Relaxed structures: Im-3m Na(110) on C2/m TiO(201)

3 cells of Na(110) on 1 of TiO(201), with [001] along [010]; the film is strained by −1.3% and −4.6% in the plane and +2.0% along its normal. The learned potential PET-MAD placed the film on the substrate, for up to three pairs of terminations. DFT then relaxed up to 6 Å on each side of the interface, with the rest of the substrate held and the rest of the film rigid, and the same atoms of each slab alone.

The interface (12 Na, 20 O and 20 Ti atoms), relaxed in r2SCAN+rVV10:
52
Lattice="4.1283 0 0 -2.0641 8.4666 0 0 0 35.84" pbc="T T F"
O 2.061 7.132 6.707
Ti -0.007 7.249 7.157
Ti 2.055 5.486 7.669
O 2.06 3.461 7.811
Ti -0.006 3.594 8.095
O -0.005 1.574 8.427
Ti 2.061 1.541 8.552
O -0.007 7.996 8.945
Ti -0.003 6.002 9.471
O 2.061 5.989 9.604
Ti 2.064 3.922 10.034
O 0 4.004 10.091
Ti -0.006 1.988 10.492
Ti 2.062 0.119 10.893
O -0.002 0.031 11.071
O -0.001 6.571 11.502
Ti 2.064 6.491 11.593
O 2.06 4.503 12.013
Ti 2.064 2.534 12.445
O 0 2.457 12.577
O 2.064 0.524 12.953
Ti 0 0.43 13.156
Ti 0.001 6.995 13.543
Ti 2.061 5.091 13.889
O -0.003 5.004 14.111
O 2.063 3.069 14.518
Ti -0.001 3.008 14.618
O 0 1.016 15.06
Ti 2.063 7.511 15.519
O -0.001 7.443 15.554
O 2.063 5.476 15.974
Ti -0.002 5.376 16.202
Ti 2.062 3.477 16.645
Ti -0.002 1.552 16.973
O 2.062 1.517 17.077
Ti -0.004 8.03 17.446
O 2.062 8.052 17.562
O -0.003 6.099 18.088
Ti -0.002 4.161 18.444
O 2.061 4.087 18.585
Na 2.063 6.316 19.139
Na -0.035 0.665 20.405
Na 2.046 3.153 20.657
Na 1.978 6.112 23.071
Na 1.993 0.43 23.435
Na -0.063 3.296 23.524
Na -0.077 0.443 26.398
Na 1.987 3.266 26.398
Na -0.077 6.088 26.398
Na 1.992 0.446 29.341
Na -0.073 3.269 29.341
Na 1.991 6.091 29.341

The slab of C2/m TiO(201) alone (20 O and 20 Ti atoms), relaxed in r2SCAN+rVV10:
40
Lattice="4.1283 0 0 -2.0641 8.4666 0 0 0 25.6" pbc="T T F"
O 2.061 7.132 6.857
Ti -0.007 7.249 7.307
Ti 2.055 5.486 7.819
O 2.06 3.461 7.961
Ti -0.006 3.594 8.244
O -0.005 1.574 8.577
Ti 2.061 1.541 8.701
O -0.007 7.996 9.094
Ti -0.003 6.002 9.621
O 2.061 5.989 9.753
Ti 2.064 3.922 10.184
O 0 4.004 10.241
Ti -0.006 1.988 10.642
Ti 2.062 0.119 11.042
O -0.002 0.031 11.221
Ti 2.064 6.491 11.743
O -0.001 6.571 11.652
O 2.06 4.503 12.163
Ti 2.064 2.534 12.595
O 0 2.457 12.727
O 2.064 0.524 13.103
Ti 0 0.429 13.303
Ti 0.001 6.989 13.697
Ti 2.062 5.083 14.04
O -0.001 4.997 14.268
O 2.065 3.075 14.68
Ti 0 3.012 14.771
O 0.002 1.017 15.207
O 0 7.455 15.69
Ti 2.065 7.494 15.668
O 2.066 5.462 16.12
Ti 0.002 5.393 16.374
Ti 2.065 3.497 16.883
Ti 0 1.583 17.071
O 2.064 1.511 17.358
Ti 0.002 7.985 17.558
O 2.066 8.099 17.663
O 0.001 6.165 18.227
Ti 0.003 4.347 18.675
O 2.065 4.077 18.79

The strained slab of Im-3m Na(110) alone (12 Na atoms), relaxed in r2SCAN+rVV10:
12
Lattice="4.1283 0 0 -2.0641 8.4666 0 0 0 22.4" pbc="T T F"
Na 4.021 0.434 6.534
Na 1.957 3.256 6.534
Na -0.107 6.078 6.534
Na 1.955 0.434 9.679
Na -0.109 3.256 9.679
Na 1.955 6.078 9.679
Na 4.02 0.432 12.691
Na 1.956 3.255 12.691
Na -0.108 6.077 12.691
Na 1.96 0.435 15.635
Na -0.104 3.258 15.635
Na 1.96 6.08 15.635

The interface (12 Na, 20 O and 20 Ti atoms), relaxed in r2SCAN+rVV10:
52
Lattice="4.1283 0 0 -2.0641 8.4666 0 0 0 35.84" pbc="T T F"
O -0.011 7.717 6.699
O 2.059 5.77 7.096
Ti -0.007 5.982 7.197
O -0.005 3.857 7.349
Ti 2.058 3.825 7.757
Ti -0.01 2.057 8.21
Ti 2.06 0.145 8.353
O -0.005 0.049 8.567
O -0.004 6.523 9.072
Ti 2.061 6.478 9.075
O 2.058 4.503 9.582
Ti 2.062 2.517 10.042
O -0.002 2.491 10.177
O 2.063 0.503 10.538
Ti -0.001 0.442 10.678
Ti -0.007 7.001 11.112
Ti 2.063 5.106 11.501
O -0.001 5.018 11.655
O 2.064 3.091 12.051
Ti 0 3.014 12.182
O 0 1.022 12.611
Ti 2.064 7.506 12.995
O -0.001 7.417 13.136
O 2.065 5.502 13.567
Ti 0.001 5.394 13.775
Ti 2.065 3.513 14.154
Ti 0 1.629 14.528
O 2.066 1.537 14.647
O 2.066 8.047 15.037
Ti 0.003 8.014 15.183
O 0.001 6.002 15.674
Ti 0.005 3.987 16.168
O 2.068 3.965 16.17
O 0.002 1.988 16.694
Ti 2.067 1.817 16.757
Ti 2.064 8.46 17.005
Ti 0.001 6.668 17.52
O 2.066 6.681 17.897
Ti 2.066 4.689 17.985
O 0.004 4.668 18.128
Na 2.072 1.451 19.953
Na 2.069 7.179 20.324
Na 0.004 4.098 20.386
Na 0.014 1.45 23.27
Na 2.077 4.303 23.327
Na 0.013 7.1 23.314
Na 2.08 1.465 26.314
Na 0.016 4.287 26.314
Na 2.08 7.109 26.314
Na 0.02 1.468 29.258
Na 2.084 4.29 29.258
Na 0.02 7.112 29.258

The slab of C2/m TiO(201) alone (20 O and 20 Ti atoms), relaxed in r2SCAN+rVV10:
40
Lattice="4.1283 0 0 -2.0641 8.4666 0 0 0 25.6" pbc="T T F"
O -0.011 7.717 7.043
O 2.059 5.77 7.439
Ti -0.007 5.982 7.54
O -0.005 3.857 7.692
Ti 2.058 3.825 8.1
Ti -0.01 2.057 8.553
Ti 2.06 0.145 8.696
O -0.005 0.049 8.91
O -0.004 6.523 9.416
Ti 2.061 6.478 9.418
O 2.058 4.503 9.925
Ti 2.062 2.517 10.385
O -0.002 2.491 10.521
O 2.063 0.503 10.881
Ti -0.001 0.442 11.022
Ti -0.007 7.001 11.455
Ti 2.063 5.106 11.844
O -0.001 5.018 11.998
O 2.064 3.091 12.394
Ti 0 3.014 12.526
O 0 1.022 12.954
Ti 2.063 7.51 13.335
O -0.002 7.397 13.478
O 2.064 5.497 13.897
Ti 0 5.373 14.123
Ti 2.066 3.506 14.511
Ti 0 1.613 14.908
O 2.065 1.515 14.954
O 2.064 8.026 15.374
Ti 0.001 7.996 15.526
O 0 5.977 16.007
O 2.063 4.016 16.493
Ti 0 3.946 16.552
Ti 2.07 1.857 17.032
O 0.003 1.952 17.143
Ti 2.067 8.421 17.332
Ti 0 6.617 17.839
O 2.066 6.657 18.247
Ti 2.058 4.66 18.311
O -0.001 4.645 18.513

The interface (12 Na, 20 O and 20 Ti atoms), relaxed in r2SCAN+rVV10:
52
Lattice="4.1283 0 0 -2.0641 8.4666 0 0 0 35.84" pbc="T T F"
O -0.001 1.481 6.624
Ti 2.051 1.154 6.717
O -0.006 7.841 7.177
O 2.06 5.903 7.673
Ti -0.007 6.011 7.804
O -0.002 4.03 8.016
Ti 2.062 3.972 8.297
Ti -0.004 2.037 8.498
Ti 2.059 0.121 9.082
O -0.005 0.071 9.221
O -0.002 6.54 9.681
Ti 2.062 6.509 9.692
O 2.061 4.51 10.153
Ti 2.063 2.537 10.633
O -0.003 2.488 10.709
O 2.064 0.549 11.168
Ti 0.001 0.46 11.288
Ti -0.007 7.019 11.707
Ti 2.064 5.137 12.044
O 0 5.024 12.271
O 2.064 3.091 12.648
Ti 0 3.014 12.779
O -0.002 1.052 13.215
Ti 2.062 7.534 13.599
O -0.002 7.418 13.734
O 2.064 5.509 14.124
Ti 0.001 5.373 14.379
Ti 2.064 3.538 14.732
O 2.065 1.543 15.213
Ti -0.001 1.672 15.164
O 2.062 8.071 15.619
Ti -0.002 8.015 15.795
O -0.003 5.994 16.26
O 2.067 3.874 16.775
Ti 0 4.019 16.775
Ti 2.06 1.856 17.291
O -0.003 2.061 17.348
Ti 4.126 0.007 17.576
Ti -0.008 6.632 18.068
O 2.06 6.815 18.513
Na -0.002 2.746 19.921
Na 2.058 5.35 20.233
Na 2.066 0.165 20.684
Na 2.069 2.938 23.322
Na 0.002 5.752 23.364
Na 0.005 0.116 23.619
Na 2.071 0.135 26.483
Na 0.007 2.957 26.483
Na 2.071 5.779 26.483
Na 0.012 0.138 29.426
Na 2.076 2.96 29.426
Na 0.012 5.782 29.426

The slab of C2/m TiO(201) alone (20 O and 20 Ti atoms), relaxed in r2SCAN+rVV10:
40
Lattice="4.1283 0 0 -2.0641 8.4666 0 0 0 25.6" pbc="T T F"
O -0.001 1.481 6.85
Ti 2.051 1.154 6.942
O -0.006 7.841 7.402
O 2.06 5.903 7.899
Ti -0.007 6.011 8.029
O -0.002 4.03 8.241
Ti 2.062 3.972 8.522
Ti -0.004 2.037 8.723
Ti 2.059 0.121 9.307
O -0.005 0.071 9.446
O -0.002 6.54 9.907
Ti 2.062 6.509 9.917
O 2.061 4.51 10.379
O -0.003 2.488 10.934
Ti 2.063 2.537 10.858
O 2.064 0.549 11.393
Ti 0.001 0.46 11.513
Ti -0.007 7.019 11.933
Ti 2.064 5.137 12.269
O 0 5.024 12.496
O 2.064 3.091 12.873
Ti 0 3.014 13.004
O -0.001 1.05 13.437
Ti 2.064 7.535 13.812
O 0 7.405 13.957
O 2.065 5.511 14.355
Ti 0 5.367 14.615
Ti 2.064 3.54 14.964
O 2.063 1.526 15.401
Ti -0.001 1.671 15.391
O 2.066 8.06 15.832
Ti 0.003 7.992 16.021
O 0.003 5.98 16.521
O 2.063 3.884 17.049
Ti 0.001 3.966 16.968
Ti 2.065 1.864 17.431
O 0.002 2.034 17.612
Ti 0.001 0.002 17.777
Ti 0.008 6.698 18.31
O 2.065 6.844 18.742
